Relaxed structures: Pnnm InS(100) on Pm-3m SrZrO3(100)

2 cells of InS(100) on 5 of SrZrO3(100), with [001] along [010]; the film is strained by +4.7% and −3.3% in the plane and −0.4% along its normal. The learned potential PET-MAD placed the film on the substrate, for up to three pairs of terminations. DFT then relaxed up to 6 Å on each side of the interface, with the rest of the substrate held and the rest of the film rigid, and the same atoms of each slab alone.

The interface (40 In, 75 O, 40 S, 25 Sr and 25 Zr atoms), relaxed in r2SCAN+rVV10:
205
Lattice="4.1398 0 0 0 20.6991 0 0 0 60.48" pbc="T T F"
O 2.052 2.053 7.311
O 2.052 6.193 7.311
O 2.052 10.333 7.311
O 2.052 14.473 7.311
O 2.052 18.613 7.311
Sr 0.012 0.011 7.622
Sr 0.012 4.151 7.622
Sr 0.012 8.29 7.622
Sr 0.012 12.43 7.622
Sr 0.012 16.57 7.622
Zr 2.069 2.069 9.336
Zr 2.069 6.209 9.336
Zr 2.069 10.349 9.336
Zr 2.069 14.488 9.336
Zr 2.069 18.628 9.336
O 4.137 2.063 9.393
O 2.067 4.137 9.393
O 4.137 6.203 9.393
O 2.067 8.277 9.393
O 4.137 10.342 9.393
O 2.067 12.416 9.393
O 4.137 14.482 9.393
O 2.067 16.556 9.393
O 4.137 18.622 9.393
O 2.067 20.696 9.393
O 2.069 2.069 11.468
Sr 0 4.137 11.529
O 2.069 6.209 11.468
Sr 0 8.277 11.529
O 2.069 10.348 11.468
Sr 0 12.417 11.529
O 2.069 14.488 11.468
Sr 0 16.557 11.529
O 2.069 18.628 11.468
Sr 0 20.697 11.529
O 2.07 0 13.524
O 0 2.07 13.524
Zr 2.07 2.07 13.524
O 2.07 4.14 13.524
O 0 6.21 13.524
Zr 2.07 6.21 13.524
O 2.07 8.28 13.524
O 0 10.35 13.524
Zr 2.07 10.35 13.524
O 2.07 12.419 13.524
O 0 14.489 13.524
Zr 2.07 14.489 13.524
O 2.07 16.559 13.524
O 0 18.629 13.524
Zr 2.07 18.629 13.524
Sr 0 0 15.594
O 2.07 2.07 15.594
Sr 0 4.14 15.594
O 2.07 6.21 15.594
Sr 0 8.28 15.594
O 2.07 10.35 15.594
Sr 0 12.419 15.594
O 2.07 14.489 15.594
Sr 0 16.559 15.594
O 2.07 18.629 15.594
O 2.07 0 17.663
O 0 2.07 17.663
Zr 2.07 2.07 17.663
O 2.07 4.14 17.663
O 0 6.21 17.663
Zr 2.07 6.21 17.663
O 2.07 8.28 17.663
O 0 10.35 17.663
Zr 2.07 10.35 17.663
O 2.07 12.419 17.663
O 0 14.489 17.663
Zr 2.07 14.489 17.663
O 2.07 16.559 17.663
O 0 18.629 17.663
Zr 2.07 18.629 17.663
Sr 0 0 19.733
O 2.07 2.07 19.733
Sr 0 4.14 19.733
O 2.07 6.21 19.733
Sr 0 8.28 19.733
O 2.07 10.35 19.733
Sr 0 12.419 19.733
O 2.07 14.489 19.733
Sr 0 16.559 19.733
O 2.07 18.629 19.733
O 2.07 12.421 21.529
O 2.07 0.008 21.562
O 2.07 4.122 21.682
O 0 6.289 21.748
Zr 2.07 2.061 21.783
Zr 2.07 6.195 21.788
O 0 10.305 21.824
Zr 2.07 10.373 21.782
O 0 14.544 21.836
Zr 2.07 14.462 21.786
O 0 18.568 21.821
Zr 2.07 18.658 21.787
O 0 2.059 21.912
O 2.07 16.561 21.935
O 2.07 8.29 21.98
Sr 0 16.551 23.826
O 2.07 1.898 23.907
O 2.07 5.929 23.851
Sr 0 8.267 23.892
O 2.07 10.751 23.855
O 2.07 14.09 23.86
O 2.07 19.07 23.854
Sr 0 0.044 23.969
Sr 0 12.435 23.997
Sr 0 4.1 24.066
O 2.07 16.561 25.23
O 2.07 8.293 25.442
O 0 2.057 25.774
Zr 2.07 6.201 25.809
O 0 10.309 25.785
Zr 2.07 10.395 25.775
Zr 2.07 14.497 25.793
O 0 14.598 25.839
O 0 18.526 25.827
Zr 2.07 18.622 25.777
Zr 2.07 2.011 25.875
O 2.07 4.104 25.916
O 0.001 6.224 25.856
O 2.07 12.444 26.099
O 2.07 20.668 26.146
S 2.068 16.652 28.092
S 2.072 7.122 28.468
In 4.138 16.605 29.378
In 0.002 6.391 29.517
S 0.003 4.11 30.544
S 0.006 14.415 30.645
In 4.097 18.945 31.037
In 0.004 8.598 31.341
S 2.034 20.298 31.729
S 2.074 9.942 32.042
In 2.073 4.028 32.051
In 2.077 14.386 32.107
S 2.08 16.787 32.932
S 2.075 6.378 32.976
In 2.062 1.544 33.299
In 2.075 11.974 33.461
In 0.005 6.626 34.502
In 0.011 17.002 34.465
S 4.132 1.074 34.773
S 0.005 11.48 34.94
S 0.006 4.255 35.225
S 0.007 14.642 35.224
In 0.004 9.128 35.696
In 0.004 19.477 35.696
In 2.077 3.955 36.737
In 2.077 14.305 36.737
S 2.073 9.429 37.234
S 2.073 19.779 37.234
S 2.075 6.34 37.436
S 2.075 16.69 37.436
In 2.074 1.465 37.926
In 2.074 11.815 37.926
In 0.002 6.64 38.974
In 0.002 16.989 38.974
S 0.006 1.162 39.464
S 0.006 11.512 39.464
S 0.004 4.254 39.669
S 0.004 14.604 39.669
In 0.004 9.128 40.166
In 0.004 19.477 40.166
In 2.077 3.955 41.207
In 2.077 14.305 41.207
S 2.073 9.429 41.704
S 2.073 19.779 41.704
S 2.075 6.34 41.906
S 2.075 16.69 41.906
In 2.074 1.465 42.396
In 2.074 11.815 42.396
In 0.002 6.64 43.444
In 0.002 16.989 43.444
S 0.006 1.162 43.935
S 0.006 11.512 43.935
S 0.004 4.254 44.14
S 0.004 14.604 44.14
In 0.004 9.128 44.637
In 0.004 19.477 44.637
In 2.077 3.955 45.677
In 2.077 14.305 45.677
S 2.073 9.429 46.174
S 2.073 19.779 46.174
S 2.075 6.34 46.377
S 2.075 16.69 46.377
In 2.074 1.457 46.845
In 2.074 11.806 46.845
In 0.003 6.779 47.878
In 0.003 17.128 47.878
S 0.005 1.225 48.387
S 0.005 11.575 48.387
S 0.02 4.612 49.109
S 0.02 14.962 49.109
In 0.008 9.19 49.241
In 0.008 19.539 49.241
In 2.094 3.367 50.059
In 2.094 13.717 50.059
S 2.078 9.284 50.727
S 2.078 19.633 50.727
In 2.078 1.165 51.927
In 2.078 11.514 51.927
S 0.008 1.479 53.17
S 0.008 11.829 53.17

The strained slab of Pnnm InS(100) alone (40 In and 40 S atoms), relaxed in r2SCAN+rVV10:
80
Lattice="4.1398 0 0 0 20.6991 0 0 0 38.4" pbc="T T F"
S 2.08 6.515 6.653
S 2.078 16.861 6.653
In 0.01 6.288 7.91
In 0.009 16.636 7.91
S 0.01 4.077 9.168
S 0.012 14.425 9.169
In 0.02 8.512 9.735
In 4.125 18.861 9.733
S 2.088 9.83 10.522
S 2.059 20.182 10.513
In 2.08 3.985 10.629
In 2.083 14.335 10.63
S 2.08 6.358 11.517
S 2.084 16.708 11.518
In 2.073 1.534 11.932
In 2.081 11.884 11.935
In 0.01 6.591 13.041
In 0.014 16.941 13.041
S 0.003 1.058 13.42
S 0.011 11.408 13.423
S 0.012 4.225 13.777
S 0.013 14.575 13.777
In 0.01 9.078 14.244
In 0.01 19.427 14.244
In 2.083 3.905 15.284
In 2.083 14.255 15.284
S 2.079 9.379 15.781
S 2.079 19.729 15.781
S 2.081 6.29 15.984
S 2.081 16.64 15.984
In 2.08 1.415 16.473
In 2.08 11.765 16.473
In 0.008 6.589 17.521
In 0.008 16.939 17.521
S 0.012 1.112 18.012
S 0.012 11.462 18.012
S 0.01 4.204 18.217
S 0.01 14.554 18.217
In 0.01 9.078 18.714
In 0.01 19.427 18.714
In 2.083 3.905 19.755
In 2.083 14.255 19.755
S 2.079 9.379 20.251
S 2.079 19.729 20.251
S 2.081 6.29 20.454
S 2.081 16.64 20.454
In 2.08 1.415 20.943
In 2.08 11.765 20.943
In 0.008 6.589 21.991
In 0.008 16.939 21.991
S 0.012 1.112 22.482
S 0.012 11.462 22.482
S 0.01 4.204 22.687
S 0.01 14.554 22.687
In 0.01 9.078 23.184
In 0.01 19.427 23.184
In 2.083 3.905 24.225
In 2.083 14.255 24.225
S 2.079 9.379 24.722
S 2.079 19.729 24.722
S 2.081 6.29 24.924
S 2.081 16.64 24.924
In 2.08 1.407 25.392
In 2.08 11.756 25.392
In 0.009 6.729 26.425
In 0.009 17.078 26.425
S 0.011 1.175 26.934
S 0.011 11.525 26.934
S 0.026 4.562 27.656
S 0.026 14.912 27.656
In 0.014 9.139 27.789
In 0.014 19.489 27.789
In 2.1 3.317 28.606
In 2.1 13.667 28.606
S 2.083 9.234 29.274
S 2.083 19.583 29.274
In 2.083 1.115 30.474
In 2.083 11.464 30.474
S 0.014 1.429 31.717
S 0.014 11.778 31.717

The interface (40 In, 75 O, 40 S, 25 Sr and 25 Zr atoms), relaxed in r2SCAN+rVV10:
205
Lattice="4.1398 0 0 0 20.6991 0 0 0 60.48" pbc="T T F"
O 0.002 2.064 7.368
Zr 2.068 2.065 7.354
O 2.075 4.136 7.367
O 0.002 6.204 7.368
Zr 2.068 6.205 7.354
O 2.075 8.276 7.367
O 0.002 10.344 7.368
Zr 2.068 10.345 7.354
O 2.075 12.415 7.367
O 0.002 14.483 7.368
Zr 2.068 14.485 7.354
O 2.075 16.555 7.367
O 0.002 18.623 7.368
Zr 2.068 18.624 7.354
O 2.075 20.695 7.367
Sr 4.132 4.134 9.188
Sr 4.132 8.274 9.188
Sr 4.132 12.414 9.188
Sr 4.132 16.554 9.188
Sr 4.132 20.694 9.188
O 2.075 2.068 9.308
O 2.075 6.208 9.308
O 2.075 10.348 9.308
O 2.075 14.487 9.308
O 2.075 18.627 9.308
O 2.084 -0.001 11.396
O 0.004 2.07 11.394
Zr 2.071 2.069 11.399
O 2.084 4.139 11.396
O 0.004 6.21 11.394
Zr 2.071 6.209 11.399
O 2.084 8.279 11.396
O 0.004 10.35 11.394
Zr 2.071 10.349 11.399
O 2.084 12.419 11.396
O 0.004 14.489 11.394
Zr 2.071 14.489 11.399
O 2.084 16.558 11.396
O 0.004 18.629 11.394
Zr 2.071 18.628 11.399
Sr 0 0 13.445
O 2.07 2.07 13.445
Sr 0 4.14 13.445
O 2.07 6.21 13.445
Sr 0 8.28 13.445
O 2.07 10.35 13.445
Sr 0 12.419 13.445
O 2.07 14.489 13.445
Sr 0 16.559 13.445
O 2.07 18.629 13.445
O 2.07 0 15.515
O 0 2.07 15.515
Zr 2.07 2.07 15.515
O 2.07 4.14 15.515
O 0 6.21 15.515
Zr 2.07 6.21 15.515
O 2.07 8.28 15.515
O 0 10.35 15.515
Zr 2.07 10.35 15.515
O 2.07 12.419 15.515
O 0 14.489 15.515
Zr 2.07 14.489 15.515
O 2.07 16.559 15.515
O 0 18.629 15.515
Zr 2.07 18.629 15.515
Sr 0 0 17.585
O 2.07 2.07 17.585
Sr 0 4.14 17.585
O 2.07 6.21 17.585
Sr 0 8.28 17.585
O 2.07 10.35 17.585
Sr 0 12.419 17.585
O 2.07 14.489 17.585
Sr 0 16.559 17.585
O 2.07 18.629 17.585
O 2.07 0 19.655
O 0 2.07 19.655
Zr 2.07 2.07 19.655
O 2.07 4.14 19.655
O 0 6.21 19.655
Zr 2.07 6.21 19.655
O 2.07 8.28 19.655
O 0 10.35 19.655
Zr 2.07 10.35 19.655
O 2.07 12.419 19.655
O 0 14.489 19.655
Zr 2.07 14.489 19.655
O 2.07 16.559 19.655
O 0 18.629 19.655
Zr 2.07 18.629 19.655
Sr 4.137 8.288 21.576
Sr 4.138 20.657 21.584
O 2.07 1.858 21.72
Sr 4.137 4.085 21.696
O 2.07 6.467 21.709
O 2.061 10.185 21.749
Sr 4.125 12.522 21.702
O 2.098 14.465 21.681
Sr 4.133 16.431 21.702
O 2.064 18.854 21.738
O 2.067 4.13 23.364
O 2.096 16.562 23.48
O 2.1 12.419 23.581
O 0.019 14.493 23.707
Zr 2.068 2.097 23.826
O 4.138 2.054 23.793
Zr 2.067 6.152 23.785
O 4.137 6.188 23.764
Zr 2.076 14.489 23.834
Zr 2.062 18.593 23.834
O 4.135 18.761 23.838
O 4.129 10.235 23.887
Zr 2.056 10.345 23.854
O 2.065 8.253 24.133
O 2.068 0.014 24.172
Sr 4.137 0.049 25.496
Sr 4.134 8.104 25.501
Sr 4.136 4.137 25.679
Sr 4.089 12.298 25.65
Sr 4.094 16.551 25.7
O 2.07 2.489 25.824
O 2.071 5.886 25.81
O 2.156 14.619 25.827
O 2.057 18.148 25.839
O 2.045 10.835 25.856
S 4.117 18.997 28.014
S 4.119 9.582 28.184
In 2.047 19.125 29.274
In 2.049 9.068 29.377
S 2.049 6.779 30.47
S 2.054 16.969 30.629
In 2.021 0.762 30.989
In 2.046 11.204 31.255
S 4.095 2.173 31.606
In 4.119 6.631 31.955
S 4.117 12.536 31.96
In 4.124 16.969 32.082
S 4.121 8.977 32.921
S 4.126 19.369 32.894
In 4.111 4.12 33.188
In 4.12 14.556 33.417
In 2.056 19.58 34.429
In 2.051 9.206 34.45
S 2.042 3.637 34.669
S 2.05 14.055 34.883
S 2.052 6.833 35.169
S 2.053 17.216 35.173
In 2.05 1.359 35.644
In 2.05 11.708 35.644
In 4.122 6.536 36.684
In 4.122 16.885 36.684
S 4.119 1.66 37.181
S 4.119 12.01 37.181
S 4.12 8.921 37.383
S 4.12 19.27 37.383
In 4.12 4.046 37.873
In 4.12 14.396 37.873
In 2.048 9.22 38.921
In 2.048 19.57 38.921
S 2.052 3.743 39.412
S 2.052 14.092 39.412
S 2.05 6.835 39.617
S 2.05 17.185 39.617
In 2.05 1.359 40.114
In 2.05 11.708 40.114
In 4.122 6.536 41.155
In 4.122 16.885 41.155
S 4.119 1.66 41.651
S 4.119 12.01 41.651
S 4.12 8.921 41.854
S 4.12 19.27 41.854
In 4.12 4.046 42.343
In 4.12 14.396 42.343
In 2.048 9.22 43.391
In 2.048 19.57 43.391
S 2.052 3.743 43.882
S 2.052 14.092 43.882
S 2.05 6.835 44.087
S 2.05 17.185 44.087
In 2.05 1.359 44.584
In 2.05 11.708 44.584
In 4.122 6.536 45.625
In 4.122 16.885 45.625
S 4.119 1.66 46.122
S 4.119 12.01 46.122
S 4.12 8.921 46.324
S 4.12 19.27 46.324
In 4.12 4.037 46.792
In 4.12 14.387 46.792
In 2.049 9.359 47.825
In 2.049 19.709 47.825
S 2.05 3.806 48.334
S 2.05 14.155 48.334
S 2.066 7.193 49.056
S 2.066 17.543 49.056
In 2.054 1.421 49.189
In 2.054 11.77 49.189
In 0 5.948 50.006
In 0 16.297 50.006
S 4.123 1.515 50.674
S 4.123 11.864 50.674
In 4.123 3.745 51.874
In 4.123 14.095 51.874
S 2.054 4.059 53.117
S 2.054 14.409 53.117
